Relaxed structures from a DFT study of these cases:
- a single Co adatom on bare TiN(111), ending in Ti
- a 2-atom Co cluster on bare TiN(111), ending in Ti
- a 3-atom Co cluster on bare TiN(111), ending in Ti
- a 4-atom Co cluster on bare TiN(111), ending in Ti
- a 5-atom Co cluster on bare TiN(111), ending in Ti
- a 6-atom Co cluster on bare TiN(111), ending in Ti

They can include metastable forms and reference structures, such as a clean host or a free molecule. Learned potentials proposed many of the starting structures, and made any amorphous part.

A slab (Co5N36O12Ti48, net moment 2.7 μB), relaxed in PBEsol with the first 48 atoms held:
101
Lattice="10.3475 0 0 -5.1737 8.9612 0 0 0 26.7" pbc="T T F"
O 1.725 0 2
O 6.898 0 2
O -0.862 1.494 2
O 4.311 1.494 2
O 1.725 2.987 2
O 6.898 2.987 2
O -0.862 4.481 2
O 4.311 4.481 2
O -3.449 5.974 2
O 1.725 5.974 2
O -0.862 7.468 2
O 4.311 7.468 2
Ti 3.449 0 2.95
Ti 8.623 0 2.95
Ti 0.862 1.494 2.95
Ti 6.036 1.494 2.95
Ti -1.725 2.987 2.95
Ti 3.449 2.987 2.95
Ti 0.862 4.481 2.95
Ti 6.036 4.481 2.95
Ti -1.725 5.974 2.95
Ti 3.449 5.974 2.95
Ti -4.312 7.468 2.95
Ti 0.862 7.468 2.95
N 0 0 4.17
N 5.174 0 4.17
N 2.587 1.494 4.17
N 7.761 1.494 4.17
N 0 2.987 4.17
N 5.174 2.987 4.17
N -2.587 4.481 4.17
N 2.587 4.481 4.17
N 0 5.974 4.17
N 5.174 5.974 4.17
N -2.587 7.468 4.17
N 2.587 7.468 4.17
Ti 1.725 0 5.389
Ti 6.898 0 5.389
Ti -0.862 1.494 5.389
Ti 4.311 1.494 5.389
Ti 1.725 2.987 5.389
Ti 6.898 2.987 5.389
Ti -0.862 4.481 5.389
Ti 4.311 4.481 5.389
Ti -3.449 5.974 5.389
Ti 1.725 5.974 5.389
Ti -0.862 7.468 5.389
Ti 4.311 7.468 5.389
N 8.616 0.004 6.618
N 0.846 1.491 6.602
N 6.04 1.486 6.605
N 3.449 2.987 6.593
N 8.605 2.99 6.615
N 0.854 4.48 6.606
N 6.039 4.495 6.612
N -1.718 5.971 6.618
N 3.46 5.985 6.612
N -4.306 7.476 6.615
N 0.874 7.454 6.615
N -1.719 8.945 6.602
Ti 10.334 0.006 7.846
Ti 2.568 1.462 7.779
Ti -0.033 2.988 7.827
Ti 5.193 2.995 7.799
Ti 2.584 4.501 7.799
Ti -2.575 7.459 7.846
Ti 0.017 8.934 7.827
Ti 7.743 1.499 7.853
Ti 7.75 4.495 7.857
Ti 0.014 5.962 7.853
Ti 5.188 6 7.854
Ti 2.605 7.466 7.857
N 4.318 1.476 8.971
N 1.706 2.984 8.971
N 4.327 4.507 9.009
N -3.458 8.946 9.043
N 9.47 1.492 9.066
N 6.901 2.998 9.072
N -0.873 4.481 9.072
N -3.443 5.98 9.101
N 1.733 5.982 9.072
N -0.856 7.453 9.066
N 4.314 7.476 9.101
N 1.73 8.952 9.072
Ti 3.452 2.991 10.078
Ti -4.303 7.483 10.145
Ti 8.615 0.009 10.161
Ti 3.478 0.061 10.181
Ti 0.9 1.55 10.181
Ti 5.958 1.49 10.191
Ti -1.674 2.987 10.187
Ti 0.898 4.411 10.191
Ti 5.994 4.419 10.182
Ti 3.417 5.907 10.182
Ti -1.713 5.971 10.161
Ti 0.837 7.511 10.187
Co 2.718 1.723 11.946
Co 4.833 0.494 11.975
Co 0.593 2.94 11.974
Co 4.806 2.875 11.968
Co 2.667 4.107 11.969

A slab (Co5N36O12Ti48, net moment 2.7 μB), relaxed in PBEsol with the first 48 atoms held:
101
Lattice="10.3475 0 0 -5.1737 8.9612 0 0 0 26.7" pbc="T T F"
O 1.725 0 2
O 6.898 0 2
O -0.862 1.494 2
O 4.311 1.494 2
O 1.725 2.987 2
O 6.898 2.987 2
O -0.862 4.481 2
O 4.311 4.481 2
O -3.449 5.974 2
O 1.725 5.974 2
O -0.862 7.468 2
O 4.311 7.468 2
Ti 3.449 0 2.95
Ti 8.623 0 2.95
Ti 0.862 1.494 2.95
Ti 6.036 1.494 2.95
Ti -1.725 2.987 2.95
Ti 3.449 2.987 2.95
Ti 0.862 4.481 2.95
Ti 6.036 4.481 2.95
Ti -1.725 5.974 2.95
Ti 3.449 5.974 2.95
Ti -4.312 7.468 2.95
Ti 0.862 7.468 2.95
N 0 0 4.17
N 5.174 0 4.17
N 2.587 1.494 4.17
N 7.761 1.494 4.17
N 0 2.987 4.17
N 5.174 2.987 4.17
N -2.587 4.481 4.17
N 2.587 4.481 4.17
N 0 5.974 4.17
N 5.174 5.974 4.17
N -2.587 7.468 4.17
N 2.587 7.468 4.17
Ti 1.725 0 5.389
Ti 6.898 0 5.389
Ti -0.862 1.494 5.389
Ti 4.311 1.494 5.389
Ti 1.725 2.987 5.389
Ti 6.898 2.987 5.389
Ti -0.862 4.481 5.389
Ti 4.311 4.481 5.389
Ti -3.449 5.974 5.389
Ti 1.725 5.974 5.389
Ti -0.862 7.468 5.389
Ti 4.311 7.468 5.389
N 8.614 0.001 6.605
N 0.862 1.494 6.593
N 6.018 1.49 6.615
N 3.453 2.995 6.605
N 8.606 2.99 6.602
N 0.868 4.496 6.602
N 6.03 4.477 6.618
N -1.719 5.965 6.615
N 3.461 5.988 6.615
N -4.3 7.457 6.612
N 0.869 7.471 6.618
N -1.721 8.946 6.612
Ti 2.608 1.486 7.799
Ti 7.728 1.493 7.828
Ti -0.019 3.02 7.78
Ti 2.604 4.509 7.828
Ti 7.747 4.474 7.847
Ti 0.013 5.983 7.847
Ti 5.17 8.939 7.799
Ti 5.157 2.982 7.853
Ti 5.193 5.976 7.858
Ti -2.572 7.442 7.855
Ti 2.6 7.48 7.854
Ti -0.011 8.946 7.858
N 9.466 1.497 8.97
N 1.732 3.005 8.97
N -0.871 4.496 9.045
N -3.434 8.935 9.009
N 4.314 1.482 9.073
N 6.882 2.989 9.067
N 4.318 4.49 9.073
N 1.731 5.989 9.067
N 6.901 5.967 9.102
N -0.857 7.462 9.102
N 4.32 7.46 9.074
N 1.713 8.96 9.073
Ti 0.864 1.491 10.073
Ti -1.716 5.959 10.145
Ti 3.404 0.064 10.185
Ti 8.657 0.071 10.191
Ti 6.085 1.494 10.188
Ti -1.686 2.93 10.183
Ti 3.371 2.993 10.192
Ti 0.893 4.419 10.183
Ti 6.029 4.472 10.162
Ti 3.424 5.932 10.188
Ti -4.344 7.538 10.185
Ti 0.873 7.47 10.162
Co 0.136 2.752 11.946
Co 0.092 0.373 11.967
Co 8.365 1.535 11.977
Co 2.219 1.598 11.966
Co 2.25 3.977 11.977

A slab (Co5N36O12Ti48, net moment 3.1 μB), relaxed in PBEsol with the first 48 atoms held:
101
Lattice="10.3475 0 0 -5.1737 8.9612 0 0 0 26.7" pbc="T T F"
O 1.725 0 2
O 6.898 0 2
O -0.862 1.494 2
O 4.311 1.494 2
O 1.725 2.987 2
O 6.898 2.987 2
O -0.862 4.481 2
O 4.311 4.481 2
O -3.449 5.974 2
O 1.725 5.974 2
O -0.862 7.468 2
O 4.311 7.468 2
Ti 3.449 0 2.95
Ti 8.623 0 2.95
Ti 0.862 1.494 2.95
Ti 6.036 1.494 2.95
Ti -1.725 2.987 2.95
Ti 3.449 2.987 2.95
Ti 0.862 4.481 2.95
Ti 6.036 4.481 2.95
Ti -1.725 5.974 2.95
Ti 3.449 5.974 2.95
Ti -4.312 7.468 2.95
Ti 0.862 7.468 2.95
N 0 0 4.17
N 5.174 0 4.17
N 2.587 1.494 4.17
N 7.761 1.494 4.17
N 0 2.987 4.17
N 5.174 2.987 4.17
N -2.587 4.481 4.17
N 2.587 4.481 4.17
N 0 5.974 4.17
N 5.174 5.974 4.17
N -2.587 7.468 4.17
N 2.587 7.468 4.17
Ti 1.725 0 5.389
Ti 6.898 0 5.389
Ti -0.862 1.494 5.389
Ti 4.311 1.494 5.389
Ti 1.725 2.987 5.389
Ti 6.898 2.987 5.389
Ti -0.862 4.481 5.389
Ti 4.311 4.481 5.389
Ti -3.449 5.974 5.389
Ti 1.725 5.974 5.389
Ti -0.862 7.468 5.389
Ti 4.311 7.468 5.389
N 3.449 -0.001 6.598
N 8.609 0 6.612
N 0.852 1.49 6.606
N 6.037 1.505 6.606
N 3.459 2.994 6.606
N 8.615 2.993 6.615
N 0.869 4.468 6.612
N 6.045 4.496 6.622
N -1.721 5.971 6.614
N 3.459 5.97 6.616
N 0.864 7.457 6.606
N 6.031 7.469 6.614
Ti 5.178 0.002 7.803
Ti 2.586 1.498 7.803
Ti 7.749 1.505 7.844
Ti -0.015 2.981 7.837
Ti 2.602 4.476 7.844
Ti 0.009 5.94 7.83
Ti -2.587 7.468 7.827
Ti 2.589 7.452 7.837
Ti 5.139 8.952 7.831
Ti 5.19 3.015 7.851
Ti -2.575 4.493 7.865
Ti 5.179 5.99 7.865
N 4.322 1.511 8.98
N 1.717 2.99 9.042
N -0.864 7.466 9.001
N -3.45 8.958 9.001
N 1.731 8.957 9.041
N 9.451 1.492 9.067
N 6.898 2.999 9.091
N -0.859 4.477 9.093
N 4.322 4.487 9.091
N 1.74 5.944 9.067
N -3.441 5.989 9.088
N 4.307 7.469 9.094
Ti 0.892 1.479 10.105
Ti 0.865 4.469 10.146
Ti 0.835 7.487 10.105
Ti 3.437 8.958 10.147
Ti 3.474 0.043 10.226
Ti 5.984 1.464 10.179
Ti 3.449 2.928 10.179
Ti 8.617 2.989 10.151
Ti 6.034 4.478 10.192
Ti 3.453 5.971 10.151
Ti -1.718 6.064 10.197
Ti -4.236 7.519 10.199
Co 2.182 1.074 11.997
Co 4.422 1.69 12.025
Co -2.453 7.682 12.036
Co -0.148 8.411 11.997
Co 3.56 0.183 13.534

A slab (Co5N36O12Ti48, net moment 3.2 μB), relaxed in PBEsol with the first 48 atoms held:
101
Lattice="10.3475 0 0 -5.1737 8.9612 0 0 0 26.7" pbc="T T F"
O 1.725 0 2
O 6.898 0 2
O -0.862 1.494 2
O 4.311 1.494 2
O 1.725 2.987 2
O 6.898 2.987 2
O -0.862 4.481 2
O 4.311 4.481 2
O -3.449 5.974 2
O 1.725 5.974 2
O -0.862 7.468 2
O 4.311 7.468 2
Ti 3.449 0 2.95
Ti 8.623 0 2.95
Ti 0.862 1.494 2.95
Ti 6.036 1.494 2.95
Ti -1.725 2.987 2.95
Ti 3.449 2.987 2.95
Ti 0.862 4.481 2.95
Ti 6.036 4.481 2.95
Ti -1.725 5.974 2.95
Ti 3.449 5.974 2.95
Ti -4.312 7.468 2.95
Ti 0.862 7.468 2.95
N 0 0 4.17
N 5.174 0 4.17
N 2.587 1.494 4.17
N 7.761 1.494 4.17
N 0 2.987 4.17
N 5.174 2.987 4.17
N -2.587 4.481 4.17
N 2.587 4.481 4.17
N 0 5.974 4.17
N 5.174 5.974 4.17
N -2.587 7.468 4.17
N 2.587 7.468 4.17
Ti 1.725 0 5.389
Ti 6.898 0 5.389
Ti -0.862 1.494 5.389
Ti 4.311 1.494 5.389
Ti 1.725 2.987 5.389
Ti 6.898 2.987 5.389
Ti -0.862 4.481 5.389
Ti 4.311 4.481 5.389
Ti -3.449 5.974 5.389
Ti 1.725 5.974 5.389
Ti -0.862 7.468 5.389
Ti 4.311 7.468 5.389
N 8.633 0.005 6.606
N 0.869 1.508 6.618
N 6.043 1.481 6.609
N -1.721 2.989 6.616
N 3.453 2.983 6.61
N 0.853 4.483 6.611
N 6.038 4.475 6.609
N -1.741 5.976 6.618
N 3.448 5.976 6.599
N -4.309 7.478 6.611
N 0.853 7.462 6.606
N -1.728 8.96 6.616
Ti 0.026 0.025 7.846
Ti 2.596 1.492 7.849
Ti 7.774 1.488 7.843
Ti 5.192 2.954 7.822
Ti 2.582 4.483 7.815
Ti 7.758 4.471 7.848
Ti -0.035 5.963 7.845
Ti 5.175 5.98 7.814
Ti 2.585 7.471 7.81
Ti -0.003 8.948 7.842
Ti 0 3.006 7.862
Ti -2.603 7.478 7.861
N 4.31 4.482 8.995
N 1.713 5.967 8.987
N 4.324 7.475 8.986
N 1.722 0.006 9.103
N 6.893 0.008 9.059
N -0.845 1.512 9.083
N 4.322 1.475 9.071
N 1.725 2.997 9.062
N 6.91 2.967 9.069
N -0.866 4.486 9.102
N 6.891 5.978 9.06
N -0.889 7.462 9.08
Ti 6.035 1.495 10.139
Ti 3.448 3.045 10.132
Ti 5.99 4.509 10.128
Ti 0.889 7.441 10.122
Ti 3.459 8.922 10.127
Ti 3.447 0.004 10.151
Ti 0.873 1.507 10.177
Ti -1.727 2.991 10.152
Ti 0.928 4.531 10.213
Ti -1.742 5.972 10.174
Ti 3.438 5.998 10.232
Ti 5.962 7.436 10.212
Co 2.956 4.383 12.023
Co 5.081 5.581 12.023
Co 1.836 6.384 12.017
Co 3.951 7.573 12.017
Co 3.466 5.963 13.544

A slab (Co5N36O12Ti48, net moment 5.5 μB), relaxed in r2SCAN+rVV10 with the first 48 atoms held:
101
Lattice="10.3475 0 0 -5.1737 8.9612 0 0 0 26.7" pbc="T T F"
O 1.725 0 2
O 6.898 0 2
O -0.862 1.494 2
O 4.311 1.494 2
O 1.725 2.987 2
O 6.898 2.987 2
O -0.862 4.481 2
O 4.311 4.481 2
O -3.449 5.974 2
O 1.725 5.974 2
O -0.862 7.468 2
O 4.311 7.468 2
Ti 3.449 0 2.95
Ti 8.623 0 2.95
Ti 0.862 1.494 2.95
Ti 6.036 1.494 2.95
Ti -1.725 2.987 2.95
Ti 3.449 2.987 2.95
Ti 0.862 4.481 2.95
Ti 6.036 4.481 2.95
Ti -1.725 5.974 2.95
Ti 3.449 5.974 2.95
Ti -4.312 7.468 2.95
Ti 0.862 7.468 2.95
N 0 0 4.17
N 5.174 0 4.17
N 2.587 1.494 4.17
N 7.761 1.494 4.17
N 0 2.987 4.17
N 5.174 2.987 4.17
N -2.587 4.481 4.17
N 2.587 4.481 4.17
N 0 5.974 4.17
N 5.174 5.974 4.17
N -2.587 7.468 4.17
N 2.587 7.468 4.17
Ti 1.725 0 5.389
Ti 6.898 0 5.389
Ti -0.862 1.494 5.389
Ti 4.311 1.494 5.389
Ti 1.725 2.987 5.389
Ti 6.898 2.987 5.389
Ti -0.862 4.481 5.389
Ti 4.311 4.481 5.389
Ti -3.449 5.974 5.389
Ti 1.725 5.974 5.389
Ti -0.862 7.468 5.389
Ti 4.311 7.468 5.389
N 8.619 0.002 6.621
N 0.862 1.494 6.612
N 6.024 1.492 6.629
N 3.45 2.992 6.621
N 8.614 2.987 6.619
N 0.867 4.489 6.619
N 6.032 4.478 6.632
N -1.721 5.969 6.63
N 3.456 5.984 6.629
N -4.304 7.463 6.626
N 0.867 7.47 6.632
N -1.724 8.953 6.626
Ti 2.597 1.49 7.836
Ti -0.01 3.004 7.829
Ti 5.172 8.951 7.836
Ti 7.736 1.492 7.857
Ti 5.164 2.98 7.872
Ti 2.6 4.501 7.857
Ti 7.75 4.48 7.865
Ti 0.006 5.984 7.865
Ti 5.184 5.977 7.874
Ti -2.577 7.45 7.872
Ti 2.598 7.473 7.872
Ti -0.007 8.954 7.874
N 9.476 1.494 9.021
N 1.729 2.995 9.021
N 6.888 0.002 9.093
N 4.311 1.483 9.087
N 6.885 2.988 9.085
N -0.871 4.496 9.065
N 4.315 4.491 9.093
N 1.73 5.986 9.085
N 6.902 5.965 9.104
N -0.856 7.46 9.104
N 4.32 7.463 9.087
N -3.438 8.943 9.054
Ti 3.428 0.044 10.22
Ti 8.655 0.044 10.232
Ti 0.865 1.489 10.201
Ti 6.067 1.499 10.239
Ti -1.693 2.957 10.215
Ti 3.395 2.982 10.232
Ti 0.873 4.438 10.215
Ti 6.03 4.476 10.225
Ti 3.429 5.95 10.239
Ti -1.721 5.968 10.217
Ti 0.869 7.47 10.225
Ti 6.009 7.508 10.22
Co 0.002 0.314 12.113
Co 2.315 1.649 12.113
Co 8.232 1.575 12.104
Co 0.105 2.806 12.079
Co 2.281 4.113 12.104

A slab (Co5N36O12Ti48, net moment 3.2 μB), relaxed in RPBE with the first 48 atoms held:
101
Lattice="10.3475 0 0 -5.1737 8.9612 0 0 0 26.7" pbc="T T F"
O 1.725 0 2
O 6.898 0 2
O -0.862 1.494 2
O 4.311 1.494 2
O 1.725 2.987 2
O 6.898 2.987 2
O -0.862 4.481 2
O 4.311 4.481 2
O -3.449 5.974 2
O 1.725 5.974 2
O -0.862 7.468 2
O 4.311 7.468 2
Ti 3.449 0 2.95
Ti 8.623 0 2.95
Ti 0.862 1.494 2.95
Ti 6.036 1.494 2.95
Ti -1.725 2.987 2.95
Ti 3.449 2.987 2.95
Ti 0.862 4.481 2.95
Ti 6.036 4.481 2.95
Ti -1.725 5.974 2.95
Ti 3.449 5.974 2.95
Ti -4.312 7.468 2.95
Ti 0.862 7.468 2.95
N 0 0 4.17
N 5.174 0 4.17
N 2.587 1.494 4.17
N 7.761 1.494 4.17
N 0 2.987 4.17
N 5.174 2.987 4.17
N -2.587 4.481 4.17
N 2.587 4.481 4.17
N 0 5.974 4.17
N 5.174 5.974 4.17
N -2.587 7.468 4.17
N 2.587 7.468 4.17
Ti 1.725 0 5.389
Ti 6.898 0 5.389
Ti -0.862 1.494 5.389
Ti 4.311 1.494 5.389
Ti 1.725 2.987 5.389
Ti 6.898 2.987 5.389
Ti -0.862 4.481 5.389
Ti 4.311 4.481 5.389
Ti -3.449 5.974 5.389
Ti 1.725 5.974 5.389
Ti -0.862 7.468 5.389
Ti 4.311 7.468 5.389
N 0.862 1.494 6.647
N 8.618 0.002 6.655
N 6.022 1.491 6.662
N 3.451 2.993 6.655
N 8.612 2.989 6.652
N 0.867 4.491 6.652
N 6.031 4.477 6.665
N -1.721 5.968 6.662
N 3.458 5.985 6.662
N -4.304 7.461 6.66
N 0.868 7.47 6.665
N -1.723 8.951 6.66
Ti 2.602 1.486 7.89
Ti 7.734 1.493 7.911
Ti -0.014 3.012 7.873
Ti 5.159 2.979 7.928
Ti 2.601 4.503 7.911
Ti 7.75 4.477 7.924
Ti 0.008 5.982 7.924
Ti 5.188 5.976 7.93
Ti -2.575 7.447 7.928
Ti 2.602 7.477 7.928
Ti -0.008 8.95 7.93
Ti 5.173 8.945 7.89
N 9.47 1.496 9.096
N 1.731 3.002 9.095
N -0.87 4.495 9.147
N -3.436 8.939 9.129
N 6.887 0.001 9.171
N 4.312 1.483 9.174
N 6.883 2.989 9.165
N 4.317 4.491 9.171
N 1.731 5.989 9.165
N 6.901 5.965 9.189
N -0.856 7.46 9.189
N 4.321 7.462 9.173
Ti 3.423 0.044 10.322
Ti 8.646 0.053 10.341
Ti 0.864 1.491 10.261
Ti 6.07 1.496 10.33
Ti -1.7 2.947 10.325
Ti 3.392 2.994 10.341
Ti 0.885 4.439 10.325
Ti 6.028 4.474 10.309
Ti 3.43 5.946 10.33
Ti -1.719 5.964 10.296
Ti -4.337 7.512 10.322
Ti 0.872 7.472 10.309
Co 0.056 0.339 12.22
Co 8.277 1.544 12.199
Co 2.267 1.615 12.22
Co 0.117 2.785 12.175
Co 2.285 4.058 12.2

A slab (Co5N36O12Ti48, net moment 14.1 μB), relaxed in r2SCAN+rVV10 with the first 48 atoms held:
101
Lattice="10.3475 0 0 -5.1737 8.9612 0 0 0 26.7" pbc="T T F"
O 1.725 0 2
O 6.898 0 2
O -0.862 1.494 2
O 4.311 1.494 2
O 1.725 2.987 2
O 6.898 2.987 2
O -0.862 4.481 2
O 4.311 4.481 2
O -3.449 5.974 2
O 1.725 5.974 2
O -0.862 7.468 2
O 4.311 7.468 2
Ti 3.449 0 2.95
Ti 8.623 0 2.95
Ti 0.862 1.494 2.95
Ti 6.036 1.494 2.95
Ti -1.725 2.987 2.95
Ti 3.449 2.987 2.95
Ti 0.862 4.481 2.95
Ti 6.036 4.481 2.95
Ti -1.725 5.974 2.95
Ti 3.449 5.974 2.95
Ti -4.312 7.468 2.95
Ti 0.862 7.468 2.95
N 0 0 4.17
N 5.174 0 4.17
N 2.587 1.494 4.17
N 7.761 1.494 4.17
N 0 2.987 4.17
N 5.174 2.987 4.17
N -2.587 4.481 4.17
N 2.587 4.481 4.17
N 0 5.974 4.17
N 5.174 5.974 4.17
N -2.587 7.468 4.17
N 2.587 7.468 4.17
Ti 1.725 0 5.389
Ti 6.898 0 5.389
Ti -0.862 1.494 5.389
Ti 4.311 1.494 5.389
Ti 1.725 2.987 5.389
Ti 6.898 2.987 5.389
Ti -0.862 4.481 5.389
Ti 4.311 4.481 5.389
Ti -3.449 5.974 5.389
Ti 1.725 5.974 5.389
Ti -0.862 7.468 5.389
Ti 4.311 7.468 5.389
N 0.853 1.49 6.619
N 6.035 1.498 6.616
N 3.453 2.989 6.616
N 8.614 2.993 6.625
N 0.865 4.472 6.624
N 6.044 4.495 6.629
N -1.722 5.975 6.627
N 3.459 5.97 6.626
N -4.313 7.471 6.627
N 0.864 7.458 6.619
N -1.726 8.959 6.615
N 3.441 8.959 6.624
Ti 2.588 1.484 7.836
Ti -0.009 8.959 7.835
Ti 7.762 1.496 7.859
Ti -0.021 2.991 7.86
Ti 5.188 3.013 7.852
Ti -2.584 4.493 7.885
Ti 2.588 4.482 7.859
Ti 0.01 5.946 7.854
Ti 5.183 5.982 7.885
Ti -2.58 7.479 7.86
Ti 2.601 7.451 7.86
Ti 5.144 8.955 7.854
N 4.314 1.499 9.033
N 1.711 2.986 9.04
N 1.731 8.949 9.039
N 9.456 1.49 9.081
N 6.903 3.003 9.093
N -0.86 4.477 9.104
N 4.323 4.492 9.094
N 1.736 5.947 9.08
N -3.443 5.985 9.105
N -0.87 7.478 9.065
N 4.307 7.468 9.105
N -3.437 8.96 9.066
Ti 0.885 1.488 10.143
Ti 0.845 7.484 10.142
Ti 6.014 1.479 10.192
Ti 3.447 2.96 10.194
Ti 8.621 2.986 10.22
Ti 0.875 4.452 10.221
Ti -1.725 6.035 10.219
Ti 3.448 5.971 10.22
Ti -4.259 7.498 10.219
Ti 3.416 8.958 10.222
Ti 6.024 4.458 10.264
Ti 3.478 0.048 10.372
Co 2.302 1.622 12.074
Co 4.721 2.193 12.118
Co 0.265 8.774 12.073
Co -2.487 7.624 12.178
Co 3.679 0.383 13.37

A slab (Co5N36O12Ti48, net moment 3.8 μB), relaxed in RPBE with the first 48 atoms held:
101
Lattice="10.3475 0 0 -5.1737 8.9612 0 0 0 26.7" pbc="T T F"
O 1.725 0 2
O 6.898 0 2
O -0.862 1.494 2
O 4.311 1.494 2
O 1.725 2.987 2
O 6.898 2.987 2
O -0.862 4.481 2
O 4.311 4.481 2
O -3.449 5.974 2
O 1.725 5.974 2
O -0.862 7.468 2
O 4.311 7.468 2
Ti 3.449 0 2.95
Ti 8.623 0 2.95
Ti 0.862 1.494 2.95
Ti 6.036 1.494 2.95
Ti -1.725 2.987 2.95
Ti 3.449 2.987 2.95
Ti 0.862 4.481 2.95
Ti 6.036 4.481 2.95
Ti -1.725 5.974 2.95
Ti 3.449 5.974 2.95
Ti -4.312 7.468 2.95
Ti 0.862 7.468 2.95
N 0 0 4.17
N 5.174 0 4.17
N 2.587 1.494 4.17
N 7.761 1.494 4.17
N 0 2.987 4.17
N 5.174 2.987 4.17
N -2.587 4.481 4.17
N 2.587 4.481 4.17
N 0 5.974 4.17
N 5.174 5.974 4.17
N -2.587 7.468 4.17
N 2.587 7.468 4.17
Ti 1.725 0 5.389
Ti 6.898 0 5.389
Ti -0.862 1.494 5.389
Ti 4.311 1.494 5.389
Ti 1.725 2.987 5.389
Ti 6.898 2.987 5.389
Ti -0.862 4.481 5.389
Ti 4.311 4.481 5.389
Ti -3.449 5.974 5.389
Ti 1.725 5.974 5.389
Ti -0.862 7.468 5.389
Ti 4.311 7.468 5.389
N -1.726 8.958 6.65
N 8.612 -0.001 6.659
N 0.853 1.49 6.655
N 6.035 1.502 6.654
N 3.457 2.991 6.654
N 8.614 2.993 6.663
N 0.867 4.471 6.66
N 6.044 4.494 6.668
N -1.721 5.973 6.664
N 3.459 5.97 6.662
N 0.864 7.458 6.654
N 6.034 7.47 6.664
Ti 2.585 1.493 7.882
Ti 7.754 1.499 7.918
Ti -0.018 2.985 7.913
Ti 5.189 3.014 7.925
Ti -2.58 4.494 7.944
Ti 2.595 4.478 7.918
Ti 0.009 5.944 7.914
Ti 5.182 5.987 7.942
Ti -2.586 7.47 7.918
Ti 2.594 7.451 7.913
Ti 0.001 8.959 7.883
Ti 5.144 8.954 7.913
N 1.724 0 9.128
N 4.319 1.506 9.104
N 1.714 2.987 9.132
N -0.862 7.468 9.128
N 1.73 8.952 9.133
N 9.452 1.492 9.163
N 6.901 3.002 9.181
N -0.859 4.476 9.188
N 4.323 4.491 9.18
N 1.74 5.944 9.164
N -3.441 5.986 9.197
N 4.305 7.468 9.185
Ti 0.88 1.489 10.251
Ti 6.002 1.476 10.314
Ti 3.451 2.95 10.312
Ti 8.618 2.988 10.301
Ti 0.869 4.455 10.308
Ti -1.718 6.045 10.349
Ti 3.453 5.97 10.301
Ti -4.254 7.506 10.344
Ti 0.851 7.481 10.252
Ti 3.426 8.954 10.305
Ti 3.468 0.034 10.392
Ti 6.028 4.467 10.352
Co 2.311 1.362 12.211
Co -0.014 8.635 12.207
Co 4.607 1.993 12.293
Co -2.448 7.752 12.295
Co 3.612 0.314 13.79

A slab (Co6N36O12Ti48, net moment 5.5 μB), relaxed in PBEsol with the first 48 atoms held:
102
Lattice="10.3475 0 0 -5.1737 8.9612 0 0 0 26.7" pbc="T T F"
O 1.725 0 2
O 6.898 0 2
O -0.862 1.494 2
O 4.311 1.494 2
O 1.725 2.987 2
O 6.898 2.987 2
O -0.862 4.481 2
O 4.311 4.481 2
O -3.449 5.974 2
O 1.725 5.974 2
O -0.862 7.468 2
O 4.311 7.468 2
Ti 3.449 0 2.95
Ti 8.623 0 2.95
Ti 0.862 1.494 2.95
Ti 6.036 1.494 2.95
Ti -1.725 2.987 2.95
Ti 3.449 2.987 2.95
Ti 0.862 4.481 2.95
Ti 6.036 4.481 2.95
Ti -1.725 5.974 2.95
Ti 3.449 5.974 2.95
Ti -4.312 7.468 2.95
Ti 0.862 7.468 2.95
N 0 0 4.17
N 5.174 0 4.17
N 2.587 1.494 4.17
N 7.761 1.494 4.17
N 0 2.987 4.17
N 5.174 2.987 4.17
N -2.587 4.481 4.17
N 2.587 4.481 4.17
N 0 5.974 4.17
N 5.174 5.974 4.17
N -2.587 7.468 4.17
N 2.587 7.468 4.17
Ti 1.725 0 5.389
Ti 6.898 0 5.389
Ti -0.862 1.494 5.389
Ti 4.311 1.494 5.389
Ti 1.725 2.987 5.389
Ti 6.898 2.987 5.389
Ti -0.862 4.481 5.389
Ti 4.311 4.481 5.389
Ti -3.449 5.974 5.389
Ti 1.725 5.974 5.389
Ti -0.862 7.468 5.389
Ti 4.311 7.468 5.389
N 3.451 0.014 6.613
N 8.617 0.001 6.606
N 0.873 1.502 6.613
N 6.044 1.492 6.617
N -1.712 2.975 6.616
N 3.455 2.997 6.616
N 0.857 4.487 6.617
N 6.043 4.471 6.603
N -1.721 5.969 6.606
N 3.438 5.976 6.603
N -4.31 7.47 6.598
N 0.845 7.473 6.616
Ti -0.003 0.018 7.807
Ti 5.185 2.979 7.841
Ti -2.568 4.454 7.831
Ti 2.574 4.486 7.841
Ti 5.161 5.952 7.79
Ti -2.57 7.474 7.807
Ti 2.555 7.471 7.831
Ti 5.162 0.015 7.858
Ti 2.602 1.52 7.855
Ti 7.772 1.486 7.851
Ti 0.018 2.985 7.858
Ti -0.012 5.981 7.851
N 1.737 0.021 9.017
N 4.304 4.468 9.039
N -3.442 5.964 8.981
N 4.299 7.469 8.981
N 6.886 0.006 9.074
N -0.851 1.504 9.071
N 4.317 1.503 9.102
N 1.73 2.997 9.102
N 6.907 2.972 9.068
N -0.851 4.473 9.074
N 1.707 5.974 9.068
N -0.859 7.483 9.071
Ti 3.463 3.01 10.146
Ti -4.307 7.475 10.131
Ti 0.829 1.431 10.19
Ti 6.046 1.498 10.159
Ti -1.745 3.033 10.196
Ti 0.861 4.492 10.159
Ti 6.063 4.535 10.167
Ti -1.785 5.976 10.183
Ti 3.482 6.025 10.167
Ti 0.912 7.474 10.196
Ti -1.762 8.901 10.19
Ti 3.481 8.91 10.183
Co 7.404 5.05 12.019
Co 5.283 6.165 12.015
Co -2.888 7.401 12.009
Co 3.256 7.444 12.018
Co 5.265 8.666 12.01
Co 5.977 7.365 13.7
